Relaxed point defects in AgSbO3 (R-3)

Each is one defect in a periodic cell, named by the atoms that it adds and removes. Nearby atoms may have rearranged, and its site needn't be the most stable one. Unless it was free, the lattice is the bulk crystal's, which may come from another functional.

One O vacancy (Ag12O35Sb12, charge +2), loosely relaxed in r2SCAN:
59
Lattice="2.6707 7.7096 -5.591 -5.3414 6.1677 5.591 5.3414 6.1677 5.591" pbc="T T T"
Ag 2.714 7.618 -3.325
Ag 0.052 9.131 -2.417
O 1.671 6.404 -1.151
O 2.017 9.184 -1.173
O 4.308 11.063 -1.163
O 1.504 12.026 -1.23
Sb 0.021 6.149 -0.055
Sb 2.643 10.74 -0.133
Sb 2.68 7.687 0.023
Sb -0.002 3.082 0.099
Sb 5.235 12.373 0.052
Sb 0.167 12.486 0.147
O -1.614 11.988 0.775
O 3.537 12.12 1.036
O 1.069 1.745 1.128
O 0.631 4.652 1.142
O -1.585 6.388 1.15
O 3.76 6.41 1.093
O 1.027 7.449 1.097
O 3.28 9.281 1.058
O 1.02 10.989 1.073
O 5.941 13.897 1.107
O -2.09 9.287 1.177
O 6.209 11.028 1.225
O 0.675 14.007 1.199
Ag 2.694 4.699 2.323
Ag 5.21 9.141 2.411
Ag 0.041 9.188 2.37
Ag 2.775 13.905 2.396
Ag 0.009 6.206 3.237
Ag 2.697 10.775 3.239
Ag 0.018 15.434 3.281
Ag -2.631 10.793 3.374
O -1.057 13.642 4.409
O 2.141 15.402 4.449
O -3.242 6.143 4.511
O 2.029 6.168 4.452
O 4.359 7.95 4.494
O -0.973 7.978 4.508
O -3.744 9.039 4.47
O 1.629 9.054 4.486
O -0.569 10.77 4.469
O 4.706 10.752 4.506
O 1.709 12.608 4.451
O 4.325 13.687 4.507
O 1.576 18.234 4.529
Sb 2.675 7.728 5.52
Sb -2.654 7.794 5.541
Sb 0.029 12.36 5.502
Sb 0.03 9.283 5.689
Sb 2.707 13.843 5.674
Sb 2.403 16.878 5.692
O 1.088 7.963 6.747
O 3.679 8.969 6.749
O -1.658 9.063 6.727
O 0.655 10.869 6.728
O 1.006 13.672 6.675
Ag 2.682 10.767 7.916
Ag -0.006 12.308 8.865

One O vacancy (Ag12O35Sb12, charge +1, atomic moments summing to 0.7 μB), loosely relaxed in r2SCAN:
59
Lattice="2.6707 7.7096 -5.591 -5.3414 6.1677 5.591 5.3414 6.1677 5.591" pbc="T T T"
Ag 2.67 7.675 -3.271
Ag -0.049 9.282 -2.328
O 4.301 11.056 -1.171
O 1.527 12.045 -1.177
O 1.679 6.388 -1.128
O 2.003 9.193 -1.136
Sb 0.012 6.153 -0.055
Sb 2.662 10.755 -0.099
Sb 2.676 7.685 0.044
Sb 5.303 12.343 0.025
Sb -0.006 3.084 0.087
Sb 0.088 12.436 0.154
O -1.649 12.09 1.019
O 1.061 1.752 1.122
O 0.616 4.651 1.139
O -1.605 6.37 1.134
O 3.749 6.401 1.116
O 1.016 7.445 1.112
O -2.072 9.286 1.119
O 3.297 9.274 1.076
O 1.059 11.007 1.122
O 6.37 10.997 1.058
O 3.625 12.089 1.064
O 5.945 13.888 1.115
O 0.683 13.975 1.161
Ag 2.674 4.668 2.322
Ag 0.004 9.2 2.362
Ag 5.316 9.25 2.354
Ag 2.743 13.857 2.38
Ag -2.646 10.771 3.249
Ag 2.693 10.773 3.239
Ag -0.007 6.176 3.254
Ag 0.004 15.424 3.27
O -1.059 13.64 4.441
O 2.065 15.333 4.421
O 1.574 18.294 4.412
O -3.27 6.139 4.503
O 2.022 6.161 4.472
O -0.981 7.968 4.5
O 4.342 7.965 4.494
O -3.731 9.046 4.48
O 1.623 9.038 4.495
O -0.606 10.76 4.491
O 4.712 10.755 4.493
O 1.698 12.569 4.48
O 4.318 13.683 4.504
Sb 2.671 7.713 5.542
Sb -2.658 7.762 5.539
Sb 0.015 12.343 5.522
Sb 2.612 16.933 5.481
Sb 0.021 9.267 5.686
Sb 2.685 13.855 5.673
O -1.662 9.033 6.727
O 0.649 10.844 6.729
O 0.999 13.643 6.7
O 1.078 7.957 6.761
O 3.676 8.979 6.752
Ag 2.666 10.763 7.957
Ag 0.007 12.371 8.841

One Sb vacancy (Ag12O36Sb11, charge -5), loosely relaxed in r2SCAN:
59
Lattice="2.6707 7.7096 -5.591 -5.3414 6.1677 5.591 5.3414 6.1677 5.591" pbc="T T T"
Ag 2.611 7.7 -2.677
Ag 0.031 9.278 -2.323
O 1.961 9.425 -1.211
O -1.034 11.133 -1.168
O 1.661 6.217 -1.146
O 4.333 10.995 -1.08
O 1.602 12.228 -1.048
Sb -0.062 3.058 0.032
Sb 0.179 6.161 0.013
Sb 2.617 10.717 -0.015
Sb 5.316 12.307 0.03
Sb -0.044 12.4 0.045
O -1.632 6.317 1.046
O 3.613 12.251 1
O 0.977 1.705 1.085
O -1.976 9.315 1.075
O 6.365 10.958 1.083
O 0.93 11.122 1.129
O -1.744 12.162 1.065
O 5.97 13.872 1.101
O 0.574 13.963 1.116
O 0.597 4.489 1.171
O 4.128 6.419 1.393
O 0.897 7.101 1.533
O 3.105 9.613 1.472
Ag 2.584 5.057 2.116
Ag 5.09 8.954 2.122
Ag 0.399 9.148 2.099
Ag 2.601 13.825 2.35
Ag -0.121 6.044 3.243
Ag -2.673 10.802 3.213
Ag 2.663 10.886 3.259
Ag -0.002 15.446 3.32
O -0.824 13.583 4.224
O 2.075 6.113 4.439
O 1.585 8.944 4.448
O 2.177 15.393 4.402
O -3.334 6.205 4.474
O 4.291 7.927 4.474
O -1.056 7.966 4.504
O -3.768 9.012 4.451
O -0.653 10.756 4.47
O 1.774 12.563 4.451
O 4.439 13.695 4.52
O 1.601 18.252 4.451
O 4.664 10.766 4.565
Sb 2.628 7.659 5.535
Sb -0.035 12.422 5.48
Sb 2.668 16.969 5.523
Sb -2.713 7.771 5.571
Sb -0.01 9.274 5.615
Sb 2.785 13.857 5.599
O 0.79 10.793 6.556
O 1.133 13.706 6.615
O 0.998 7.897 6.703
O 3.609 8.952 6.707
O -1.684 9.054 6.731
Ag 2.694 10.828 7.888
Ag 0.134 12.323 8.762

One Sb vacancy (Ag12O36Sb11, charge -4, atomic moments summing to 1 μB), loosely relaxed in r2SCAN:
59
Lattice="2.6707 7.7096 -5.591 -5.3414 6.1677 5.591 5.3414 6.1677 5.591" pbc="T T T"
Ag 2.665 7.725 -2.577
Ag -0.019 9.309 -2.372
O 1.862 9.432 -1.16
O 1.679 6.166 -1.126
O 4.299 10.962 -1.066
O -1.039 11.151 -1.109
O 1.573 12.259 -1.013
Sb -0.083 3.021 0.024
Sb 0.16 6.119 -0.014
Sb 2.572 10.761 -0.034
Sb 5.294 12.296 0.018
Sb -0.072 12.434 0.099
O 3.607 12.194 1.033
O 0.967 1.699 1.101
O -1.576 6.34 1.09
O -1.922 9.333 1.12
O 6.317 10.908 1.08
O -1.776 12.19 1.117
O 5.931 13.856 1.096
O 0.563 4.462 1.187
O 0.919 11.166 1.188
O 0.576 13.997 1.159
O 4.18 6.502 1.445
O 1.006 7.007 1.522
O 2.959 9.573 1.475
Ag 2.604 5.13 1.621
Ag 4.928 8.882 1.581
Ag 0.557 9.053 1.734
Ag -2.623 4.645 2.328
Ag 2.646 13.829 2.362
Ag -2.655 10.75 3.219
Ag -0.124 6.093 3.277
Ag 2.698 10.875 3.3
Ag 0.057 15.462 3.3
O 2.035 6.093 4.432
O 1.576 8.946 4.434
O -0.779 13.688 4.388
O -3.324 6.219 4.505
O 4.276 7.905 4.456
O -1.065 7.983 4.524
O -3.772 9.028 4.478
O -0.651 10.802 4.506
O 1.819 12.58 4.498
O 4.465 13.704 4.546
O 2.189 15.391 4.466
O 1.592 18.236 4.474
O 4.636 10.749 4.578
Sb 2.614 7.641 5.513
Sb 0.042 12.415 5.508
Sb -2.719 7.791 5.592
Sb -0.002 9.283 5.609
Sb 2.825 13.878 5.648
Sb 2.663 16.982 5.569
O 0.79 10.798 6.588
O 0.988 7.904 6.698
O 3.588 8.938 6.692
O -1.697 9.121 6.731
O 1.206 13.669 6.718
Ag 0.112 12.255 8.856

One interstitial O atom (Ag12O37Sb12, charge -2), loosely relaxed in r2SCAN:
61
Lattice="2.6707 7.7096 -5.591 -5.3414 6.1677 5.591 5.3414 6.1677 5.591" pbc="T T T"
Ag 2.57 7.785 -3.272
Ag -0.018 9.354 -2.254
O 1.817 6.434 -1.073
O 4.22 11.035 -1.09
O -1.093 11.063 -1.091
O 1.529 12.067 -1.093
O 2.044 9.185 -0.999
Sb 0.096 6.155 -0.086
Sb 2.58 10.775 0.028
Sb 2.758 7.708 0.137
Sb -0.081 12.334 0.088
Sb 5.243 12.312 0.055
Sb -0.109 3.066 0.204
O -1.53 6.405 1.106
O -2.06 9.286 1.121
O 6.29 10.923 1.076
O 0.933 10.983 1.149
O -1.77 12.098 1.139
O 3.564 12.075 1.146
O 0.629 13.878 1.112
O 1.236 1.862 1.243
O 0.584 4.66 1.193
O 3.814 6.372 1.172
O 1.078 7.398 1.155
O 3.297 9.292 1.219
O 5.79 13.753 1.196
O -1.218 2.053 1.622
Ag -2.475 4.42 2.281
Ag 2.696 4.548 2.315
Ag -0.003 9.15 2.335
Ag 2.678 13.941 2.327
Ag 5.421 9.155 2.456
Ag -0.067 15.461 3.249
Ag 0.057 6.135 3.309
Ag -2.732 10.706 3.314
Ag 2.818 10.6 3.489
O 1.441 8.748 4.288
O 5.098 10.813 4.326
O -1.069 7.934 4.438
O 1.526 18.213 4.449
O -3.352 6.129 4.514
O 2.075 6.155 4.506
O -3.784 8.991 4.534
O -0.602 10.782 4.454
O 1.739 12.568 4.456
O 4.374 13.69 4.484
O 2.059 15.347 4.468
O 4.441 7.799 4.59
O -0.956 13.698 4.559
Sb -2.679 7.715 5.545
Sb 0.077 12.312 5.539
Sb 2.587 16.946 5.547
Sb 0.036 9.221 5.577
Sb 2.738 13.853 5.642
Sb 2.751 7.755 5.657
O 3.243 9.794 5.705
O 1.086 7.988 6.743
O -1.583 8.994 6.684
O 0.662 10.789 6.672
O 1.082 13.592 6.717
Ag -0.017 12.264 8.847

One interstitial O atom (Ag12O37Sb12, charge -1, atomic moments summing to 0.9 μB), loosely relaxed in r2SCAN:
61
Lattice="2.6707 7.7096 -5.591 -5.3414 6.1677 5.591 5.3414 6.1677 5.591" pbc="T T T"
Ag 2.542 7.893 -3.325
Ag -0.057 9.311 -2.228
O 1.787 6.435 -1.102
O 4.247 11.03 -1.09
O -1.07 11.062 -1.079
O 1.544 12.075 -1.077
O 2.048 9.193 -1.029
Sb 0.083 6.154 -0.094
Sb 2.602 10.775 0.023
Sb -0.059 3.066 0.146
Sb 2.748 7.702 0.111
Sb -0.064 12.328 0.112
Sb 5.263 12.296 0.069
O -1.539 6.392 1.105
O 1.067 7.398 1.137
O -2.055 9.278 1.128
O 6.317 10.932 1.096
O 0.629 13.882 1.133
O 1.19 1.823 1.208
O 0.583 4.643 1.165
O 3.793 6.362 1.153
O 3.294 9.278 1.199
O 0.965 10.98 1.162
O -1.762 12.106 1.152
O 3.594 12.064 1.16
O 5.841 13.784 1.175
O -1.279 2.177 1.6
Ag -2.517 4.491 2.332
Ag 2.69 4.57 2.329
Ag -0.011 9.15 2.326
Ag 2.678 13.919 2.336
Ag 5.407 9.147 2.395
Ag 0.042 6.122 3.288
Ag -2.71 10.723 3.29
Ag -0.018 15.463 3.27
Ag 2.817 10.596 3.6
O 1.471 8.789 4.313
O 5.043 10.795 4.321
O -3.337 6.117 4.518
O 2.058 6.132 4.509
O -1.04 7.923 4.457
O -3.757 8.984 4.517
O -0.603 10.763 4.454
O 1.732 12.555 4.465
O -0.97 13.687 4.53
O 4.347 13.662 4.473
O 2.065 15.349 4.479
O 1.543 18.221 4.465
O 4.421 7.82 4.583
Sb -2.665 7.695 5.544
Sb 0.056 12.309 5.531
Sb 2.72 7.722 5.609
Sb 0.021 9.226 5.601
Sb 2.609 16.945 5.556
Sb 2.724 13.851 5.655
O 3.262 9.779 5.784
O 1.105 7.986 6.742
O -1.605 8.984 6.699
O 0.662 10.792 6.677
O 1.066 13.579 6.718
Ag 0.003 12.245 8.842

One interstitial Ag atom (Ag13O36Sb12, charge +1), loosely relaxed in r2SCAN:
61
Lattice="2.6707 7.7096 -5.591 -5.3414 6.1677 5.591 5.3414 6.1677 5.591" pbc="T T T"
Ag 2.061 8.962 -3.047
O -1.059 10.994 -1.2
O 1.651 12.015 -1.227
O 1.75 6.425 -0.965
O 4.331 10.97 -1.03
O 1.98 9.191 -0.911
Sb 0.002 12.325 -0.163
Sb -0.053 3.108 -0.113
Sb 0.039 6.18 0.013
Sb 2.658 10.806 0.019
Sb 5.324 12.357 0.048
Sb 2.673 7.722 0.258
O 0.944 1.7 0.893
O -1.675 12.223 0.903
O 0.581 13.903 0.925
O 5.965 13.974 0.991
O 0.603 4.571 1.068
O 0.998 11.125 1.09
O 6.416 11.1 1.145
O 3.644 12.168 1.115
O -1.566 6.4 1.211
O -2.054 9.365 1.166
O 3.771 6.424 1.29
O 1.014 7.405 1.289
O 3.224 9.343 1.285
Ag 5.373 9.311 2.221
Ag 2.579 4.628 2.308
Ag 0.032 9.346 2.303
Ag 2.314 13.676 2.41
Ag -1.309 13.163 2.745
Ag 4.611 15.276 3.04
Ag 0.151 15.667 3.162
Ag -0.064 6.179 3.297
Ag -2.714 10.808 3.313
Ag 2.642 10.831 3.31
O -3.235 6.129 4.245
O 4.229 8.057 4.282
O -3.785 9.025 4.309
O 2.027 6.099 4.375
O -1.065 8.061 4.358
O 1.523 9.068 4.407
O 4.718 10.871 4.429
O 1.541 18.201 4.399
O 2.038 15.346 4.542
O -0.66 10.875 4.557
O 1.691 12.589 4.605
O 4.33 13.705 4.608
O -0.961 13.789 4.734
Sb -2.734 7.707 5.37
Sb 2.603 7.715 5.382
Sb 2.64 16.977 5.515
Sb -0.073 9.263 5.62
Sb 0.043 12.34 5.714
Sb 2.711 13.892 5.771
O 0.975 7.865 6.576
O -1.771 8.964 6.64
O 3.641 8.983 6.581
O 0.585 10.743 6.787
O 1.081 13.592 6.873
Ag 2.696 10.734 7.798
Ag -0.076 12.313 8.978

One interstitial Sb atom (Ag12O36Sb13, charge +3), loosely relaxed in r2SCAN:
61
Lattice="2.6707 7.7096 -5.591 -5.3414 6.1677 5.591 5.3414 6.1677 5.591" pbc="T T T"
Sb 2.04 8.568 -3.29
O 1.619 12.061 -1.295
O -1.073 11.026 -1.207
O 2.059 9.211 -1.117
O 4.305 10.965 -1.148
O 1.723 6.464 -1.039
Sb -0.007 12.349 -0.193
Sb 2.634 10.837 -0.082
Sb 5.308 12.293 -0.058
Sb -0.057 3.151 -0.046
Sb 0.031 6.21 0.003
Sb 2.685 7.736 0.208
O -1.694 12.268 0.89
O 5.995 13.93 0.926
O 0.88 1.692 1.021
O 0.988 11.113 1.018
O 3.643 12.179 1.014
O 0.57 13.889 0.965
O 0.595 4.611 1.098
O 6.388 11.105 1.114
O -1.555 6.419 1.226
O 1.023 7.457 1.228
O -2.055 9.396 1.197
O 3.191 9.382 1.181
O 3.763 6.476 1.301
Ag 5.312 9.355 2.243
Ag 2.607 4.669 2.268
Ag 0.047 9.369 2.326
Ag 2.353 13.595 2.415
Ag -1.138 12.944 2.792
Ag 4.531 15.323 3.093
Ag 0.246 15.591 3.205
Ag -0.07 6.257 3.262
Ag -2.751 10.721 3.321
Ag 2.603 10.855 3.253
O -3.266 6.185 4.281
O 2.026 6.109 4.356
O -1.053 8.087 4.408
O 4.208 8.111 4.375
O -3.8 9.008 4.439
O 1.561 18.205 4.369
O 1.536 9.136 4.468
O 4.655 10.865 4.484
O 2.087 15.354 4.544
O -0.672 10.904 4.613
O 1.696 12.597 4.647
O 4.319 13.723 4.605
O -0.943 13.779 4.713
Sb -2.701 7.702 5.427
Sb 2.546 7.71 5.357
Sb 2.642 16.987 5.523
Sb -0.088 9.298 5.673
Sb 0.059 12.364 5.768
Sb 2.71 13.913 5.805
O 0.996 7.872 6.603
O -1.781 8.958 6.703
O 3.767 8.729 6.839
O 0.593 10.757 6.843
O 1.077 13.638 6.909
Ag 2.727 10.74 7.762
Ag -0.086 12.365 8.986

O in place of one Ag atom (Ag11O37Sb12, charge +1), loosely relaxed in r2SCAN:
60
Lattice="2.6707 7.7096 -5.591 -5.3414 6.1677 5.591 5.3414 6.1677 5.591" pbc="T T T"
O 3.431 9.034 -3.225
Ag 1.341 8.429 -2.719
O -1.01 11.016 -1.183
O 4.304 10.945 -1.055
O 1.614 12.069 -1.075
O 1.678 6.436 -0.986
O 1.951 9.164 -0.879
Sb -0.135 3.126 -0.048
Sb -0.028 6.176 -0.026
Sb 2.638 10.792 0.041
Sb -0.051 12.288 0.035
Sb 5.33 12.297 0.033
Sb 2.656 7.674 0.279
O 0.88 1.593 0.972
O -2.063 9.282 1.02
O -1.75 12.11 1.023
O 5.972 13.919 1.027
O 0.559 4.581 1.087
O -1.648 6.355 1.128
O 6.4 11.009 1.073
O 3.673 12.108 1.136
O 0.579 13.902 1.064
O 1.004 11.033 1.184
O 3.731 6.361 1.301
O 0.964 7.377 1.277
O 3.257 9.303 1.269
Ag 2.578 4.549 2.324
Ag -0.148 9.279 2.335
Ag 5.416 9.282 2.306
Ag 2.661 13.862 2.341
Ag -2.426 11.4 3.099
Ag -0.044 6.064 3.265
Ag 2.592 10.825 3.292
Ag 0.001 15.325 3.338
O -3.265 6.09 4.381
O -1.02 8 4.39
O 4.221 7.999 4.381
O 1.533 9.062 4.449
O 4.697 10.821 4.405
O 1.926 15.345 4.442
O 1.543 18.225 4.371
O 2.002 6.089 4.457
O -3.825 8.94 4.494
O 1.615 12.562 4.511
O 4.287 13.66 4.478
O -0.715 10.797 4.569
O -1.071 13.692 4.676
Sb -2.651 7.653 5.416
Sb 2.655 16.949 5.431
Sb 2.567 7.709 5.474
Sb -0.016 12.32 5.646
Sb 2.658 13.847 5.64
Sb -0.067 9.252 5.663
O 0.962 7.873 6.648
O 3.598 8.986 6.648
O -1.773 8.928 6.685
O 0.576 10.772 6.772
O 1.028 13.599 6.775
Ag 2.644 10.705 7.949
Ag -0.018 12.348 8.928

O in place of one Ag atom (Ag11O37Sb12, charge -1), loosely relaxed in r2SCAN:
60
Lattice="2.6707 7.7096 -5.591 -5.3414 6.1677 5.591 5.3414 6.1677 5.591" pbc="T T T"
Ag 0.15 9.036 -2.424
O -1.052 11.108 -1.22
O 1.609 12.096 -1.181
O 4.271 11.071 -1.146
O 1.703 6.378 -0.97
O 2.013 9.22 -1.043
Sb 0.024 6.181 0.017
Sb 2.638 10.801 -0.048
Sb 0.002 12.372 -0.047
Sb 5.305 12.362 -0.003
Sb 0.023 3.085 0.106
Sb 2.669 7.727 0.123
O 6.334 10.962 0.936
O -1.795 12.198 0.869
O -2.054 9.344 0.957
O 0.647 13.901 1.047
O 1.107 1.772 1.101
O 0.98 11.054 1.076
O 3.637 12.127 1.091
O 5.945 13.897 1.061
O 0.589 4.652 1.208
O -1.612 6.44 1.154
O 3.739 6.433 1.226
O 0.984 7.505 1.206
O 3.25 9.335 1.187
Ag 2.679 4.585 2.284
Ag -0.11 9.336 2.345
Ag 5.365 9.335 2.325
O -1.95 12.332 2.331
Ag 2.67 13.918 2.319
Ag -0.272 15.358 3.166
Ag -0.014 6.202 3.28
Ag -2.739 10.658 3.329
Ag 2.718 10.825 3.263
O 2.02 15.314 4.325
O 1.537 18.275 4.311
O -3.236 6.204 4.386
O 2.044 6.181 4.414
O -0.969 8.025 4.461
O 4.367 8.003 4.469
O -3.702 9.071 4.477
O 1.657 9.08 4.498
O 4.739 10.776 4.546
O 1.673 12.54 4.521
O 4.316 13.626 4.48
O -0.614 10.799 4.562
O -1.003 13.753 4.638
Sb 2.58 16.929 5.331
Sb -2.638 7.738 5.518
Sb 2.694 7.715 5.517
Sb 0 12.368 5.608
Sb 2.679 13.874 5.612
Sb 0.04 9.291 5.683
O 1.082 7.949 6.708
O -1.623 8.977 6.729
O 3.693 8.972 6.735
O 1.049 13.665 6.736
O 0.625 10.849 6.791
Ag 2.709 10.778 7.871
Ag 0.016 12.385 8.882

O in place of one Ag atom (Ag11O37Sb12, charge -3), loosely relaxed in r2SCAN:
60
Lattice="2.6707 7.7096 -5.591 -5.3414 6.1677 5.591 5.3414 6.1677 5.591" pbc="T T T"
Ag 0.596 8.725 -2.546
O 2.655 7.766 -2.09
O -0.96 11.084 -1.209
O 4.197 10.997 -1.091
O 1.625 12.187 -1.033
O 1.86 5.839 -0.639
O 1.544 9.415 -0.585
Sb 2.756 7.721 -0.145
Sb -0.132 3.014 0.015
Sb 5.315 12.255 -0.046
Sb -0.043 12.417 0.013
Sb 0.114 6.051 0.136
Sb 2.589 10.85 0.121
O 0.952 1.659 0.927
O -1.77 12.162 0.927
O 5.929 13.858 0.936
O 6.403 10.941 0.972
O 0.573 14.046 0.973
O -1.946 9.342 1.07
O 3.352 9.299 1.139
O 3.855 6.454 1.161
O 1.17 7.38 1.188
O 3.704 12.149 1.161
O 0.441 4.433 1.302
O -1.484 6.409 1.289
O 1.015 11.324 1.324
Ag 0.172 9.248 2.127
Ag 2.636 4.741 2.163
Ag 5.401 9.163 2.236
Ag 2.515 13.935 2.383
Ag -2.498 11.645 2.992
Ag -0.811 15.274 3.017
Ag -0.095 6.208 3.321
Ag 2.74 10.75 3.266
O 2 6.053 4.328
O -3.297 6.164 4.322
O -1.114 8.102 4.283
O -3.906 9.036 4.332
O 1.553 18.164 4.305
O 4.189 7.965 4.366
O 1.535 9.001 4.353
O 2.191 15.265 4.419
O -0.531 10.917 4.458
O 4.626 10.773 4.601
O 1.879 12.5 4.606
O 4.498 13.577 4.599
O -0.569 13.942 4.839
Sb 2.533 7.638 5.417
Sb -2.763 7.791 5.353
Sb 2.699 16.915 5.387
Sb -0.081 9.302 5.524
Sb 0.168 12.375 5.661
Sb 2.859 13.854 5.705
O 0.869 7.835 6.51
O -1.779 9.095 6.536
O 3.511 8.906 6.629
O 0.654 10.725 6.72
O 1.289 13.517 6.888
Ag 2.702 10.704 7.933
Ag -0.09 12.331 8.881

O in place of one Ag atom (Ag11O37Sb12, charge -2, atomic moments summing to 0.9 μB), loosely relaxed in r2SCAN:
60
Lattice="2.6707 7.7096 -5.591 -5.3414 6.1677 5.591 5.3414 6.1677 5.591" pbc="T T T"
Ag 0.632 8.818 -2.573
Ag 4.453 9.148 -2.577
O 2.546 7.71 -2.162
O -0.96 11.087 -1.171
O 4.222 10.988 -1.061
O 1.628 12.161 -1.021
O 1.917 5.852 -0.661
O 1.653 9.371 -0.665
Sb 2.764 7.708 -0.09
Sb -0.124 3.012 0.01
Sb 5.33 12.27 -0.015
Sb -0.035 12.401 0.042
Sb 0.119 6.045 0.106
Sb 2.613 10.851 0.131
O 0.957 1.666 0.946
O 6.417 10.958 1.02
O -1.748 12.112 1.006
O 5.901 13.887 0.972
O 0.564 14.028 1.006
O -1.948 9.323 1.078
O 3.871 6.468 1.171
O 1.176 7.362 1.164
O 3.336 9.284 1.153
O 3.714 12.142 1.183
O 0.478 4.448 1.268
O -1.483 6.397 1.258
O 1.022 11.256 1.31
Ag 0.165 9.2 2.141
Ag 2.669 4.728 2.185
Ag 5.397 9.147 2.246
Ag 2.522 13.962 2.371
Ag -2.566 11.797 2.99
Ag -0.099 6.189 3.32
Ag 2.737 10.75 3.281
O 2.008 6.048 4.343
O -1.118 8.082 4.286
O -3.904 9.017 4.334
O 1.525 9.002 4.337
O -3.305 6.141 4.356
O 4.189 7.966 4.37
O -0.555 10.926 4.442
O 2.193 15.274 4.419
O 1.574 18.182 4.35
O 4.661 10.776 4.567
O 1.856 12.525 4.568
O 4.519 13.585 4.586
O -0.665 13.898 4.761
Sb 2.53 7.652 5.415
Sb -2.761 7.776 5.367
Sb 2.698 16.907 5.415
Sb -0.091 9.307 5.512
Sb 0.162 12.372 5.637
Sb 2.859 13.852 5.684
O 0.869 7.858 6.506
O -1.78 9.093 6.532
O 3.521 8.921 6.634
O 0.653 10.733 6.696
O 1.266 13.535 6.843
Ag 2.676 10.725 7.94
Ag -0.083 12.34 8.876

O in place of one Sb atom (Ag12O37Sb11, charge +1, atomic moments summing to 1.9 μB), loosely relaxed in r2SCAN:
60
Lattice="2.6707 7.7096 -5.591 -5.3414 6.1677 5.591 5.3414 6.1677 5.591" pbc="T T T"
Ag 2.751 7.772 -2.605
Ag 0.033 9.485 -2.343
O 1.668 6.124 -1.534
O 1.912 9.318 -1.206
O -1.044 11.08 -1.084
O 1.573 12.117 -1.052
O 4.331 10.943 -1.006
Sb 0.184 6.082 -0.279
Sb -0.086 3.021 -0.005
Sb 2.601 10.725 -0.027
Sb 5.282 12.336 0.11
Sb -0.049 12.36 0.11
O 2.726 7.439 0.582
O 0.711 4.581 0.947
O 0.949 1.698 1.086
O -1.296 6.474 1.128
O 3.688 6.491 1.111
O 1.455 7.163 1.103
O -1.756 12.167 1.149
O 3.569 12.166 1.107
O 0.588 13.944 1.135
O 5.897 13.937 1.126
O -1.99 9.317 1.189
O 0.956 11.004 1.163
O 6.352 10.978 1.151
O 3.14 9.579 1.552
Ag 5.219 9.063 1.977
Ag 0.23 9.003 2.275
Ag 2.653 13.951 2.309
Ag 2.584 4.699 2.359
Ag 2.653 10.906 3.132
Ag -2.734 10.547 3.202
Ag -0.136 6.14 3.286
Ag 0.207 15.548 3.252
O -0.675 13.749 4.218
O 4.233 7.915 4.425
O -3.82 8.943 4.397
O 4.604 10.716 4.421
O -0.653 10.817 4.422
O -3.294 6.126 4.453
O 1.949 6.109 4.471
O -1.072 8.015 4.488
O 1.531 9.056 4.455
O 1.936 12.453 4.532
O 4.47 13.716 4.455
O 2.175 15.359 4.51
O 1.541 18.249 4.485
Sb 0.079 12.417 5.36
Sb -2.747 7.707 5.537
Sb 2.581 7.703 5.512
Sb 2.645 16.991 5.58
Sb -0.084 9.317 5.654
Sb 2.868 13.879 5.675
O 1.121 13.606 6.643
O 1.001 8.028 6.739
O -1.768 9.048 6.722
O 3.588 9.037 6.664
O 0.494 10.938 6.695
Ag 2.646 10.919 7.84
Ag -0.04 12.306 8.86

O in place of one Sb atom (Ag12O37Sb11, charge -1, atomic moments summing to 1.9 μB), loosely relaxed in r2SCAN:
60
Lattice="2.6707 7.7096 -5.591 -5.3414 6.1677 5.591 5.3414 6.1677 5.591" pbc="T T T"
Ag 2.751 7.802 -2.678
O 1.786 9.426 -1.572
O 1.656 6.26 -1.524
O 4.241 10.986 -1.24
O -1.131 11.188 -1.093
O 1.499 12.232 -1.141
Sb 0.181 6.221 -0.309
Sb 2.487 10.693 -0.3
Sb -0.018 3.099 0.017
Sb 5.212 12.257 -0.008
Sb -0.088 12.389 0.108
O 2.496 7.85 0.636
O 0.692 4.713 0.976
O 1.086 7.596 1.017
O 0.93 10.966 1.01
O 3.537 11.878 1.02
O -1.325 6.507 1.068
O 2.883 9.148 1.086
O -1.979 9.36 1.144
O 6.241 10.91 1.069
O 5.876 13.811 1.062
O 1.003 1.796 1.17
O -1.777 12.182 1.19
O 0.605 13.913 1.186
Ag 2.63 4.861 2.106
Ag 5.114 9.131 2.192
Ag -2.445 4.708 2.294
Ag 2.698 13.692 2.339
Ag 0.06 9.271 2.42
Ag 5.109 15.709 3.146
Ag -0.043 6.318 3.15
Ag 2.632 10.798 3.228
Ag -2.559 10.658 3.294
Ag 0.086 15.276 3.381
O 1.935 6.102 4.43
O 4.349 7.923 4.428
O 4.684 10.751 4.422
O 4.344 13.722 4.355
O -3.702 9.025 4.509
O 1.587 8.968 4.476
O 2.132 15.407 4.508
O 1.541 18.276 4.48
O -3.359 6.227 4.574
O -1.012 7.989 4.592
O 1.808 12.55 4.581
O -0.85 13.669 4.581
O -0.619 10.783 4.654
Sb 2.673 7.629 5.492
Sb 0.07 12.411 5.648
Sb 2.594 17.009 5.599
Sb -2.675 7.767 5.659
Sb 2.809 13.908 5.661
Sb 0.043 9.271 5.759
O 3.654 8.983 6.639
O 0.865 10.791 6.725
O 1.085 7.881 6.752
O 1.225 13.648 6.816
O -1.631 9.004 6.857
O -1.133 12.487 7.237
Ag 0.22 12.283 8.848
